Relaxed structures from a DFT study of gaseous InMe2(NMe3); name: dimethyl(trimethylamine)indium

They can include metastable forms and fragments. An ion may have rearranged or come apart. Learned potentials proposed many of the starting structures.

The neutral form of InMe2(NMe3) (5 C, 15 H, 1 In and 1 N atoms, doublet), relaxed in ωB97X-D3(BJ):
22
pbc="F F F"
In -1.109 1.113 -0.639
C -0.469 2.512 0.921
H -1.01 2.359 1.868
H 0.614 2.43 1.116
H -0.669 3.542 0.584
C 0.064 1.074 -2.488
H -0.377 1.766 -3.223
H 0.08 0.072 -2.947
H 1.104 1.393 -2.305
C -0.512 -0.943 1.742
N -0.078 -0.852 0.346
C 1.376 -0.682 0.263
C -0.507 -2.029 -0.413
H -0.078 -1.83 2.242
H -1.609 -1.009 1.781
H -0.201 -0.038 2.282
H 1.674 -0.588 -0.79
H 1.669 0.236 0.792
H 1.908 -1.541 0.713
H -1.602 -2.116 -0.367
H -0.213 -1.914 -1.466
H -0.054 -2.956 -0.011

The cation of InMe2(NMe3) (5 C, 15 H, 1 In and 1 N atoms, charge +1, singlet), relaxed in ωB97X-D3(BJ):
22
pbc="F F F"
In 0.069 -1.44 -0.26
C 1.038 -1.547 -2.121
H 0.529 -0.899 -2.85
H 2.081 -1.211 -2.02
H 1.034 -2.578 -2.499
C -0.906 -2.28 1.401
H -0.315 -2.103 2.312
H -1.897 -1.818 1.531
H -1.034 -3.362 1.267
C -1.262 1.272 -0.445
N 0.002 0.811 0.17
C 1.152 1.498 -0.456
C -0.016 1.068 1.626
H -1.247 1.067 -1.526
H -1.399 2.357 -0.297
H -2.113 0.748 0.015
H 2.09 1.126 -0.018
H 1.091 2.586 -0.287
H 1.16 1.305 -1.536
H 0.912 0.693 2.081
H -0.097 2.149 1.827
H -0.872 0.555 2.084

The anion of InMe2(NMe3) (5 C, 15 H, 1 In and 1 N atoms, charge -1, singlet), relaxed in ωB97X-D3(BJ):
22
pbc="F F F"
In -0.512 1.372 1.495
C 0.354 2.612 -0.249
H 0.195 3.686 -0.026
H 1.447 2.476 -0.374
H -0.14 2.397 -1.217
C -2.484 0.823 0.426
H -2.421 0.925 -0.675
H -2.839 -0.199 0.666
H -3.271 1.52 0.778
C 1.996 -0.754 0.342
N 0.564 -0.84 0.134
C -0.015 -1.999 0.785
C 0.208 -0.764 -1.27
H 2.539 -1.62 -0.104
H 2.207 -0.714 1.421
H 2.377 0.175 -0.108
H 0.381 -2.956 0.373
H 0.198 -1.956 1.864
H -1.108 -1.982 0.658
H 0.599 0.17 -1.698
H -0.887 -0.747 -1.37
H 0.611 -1.626 -1.851
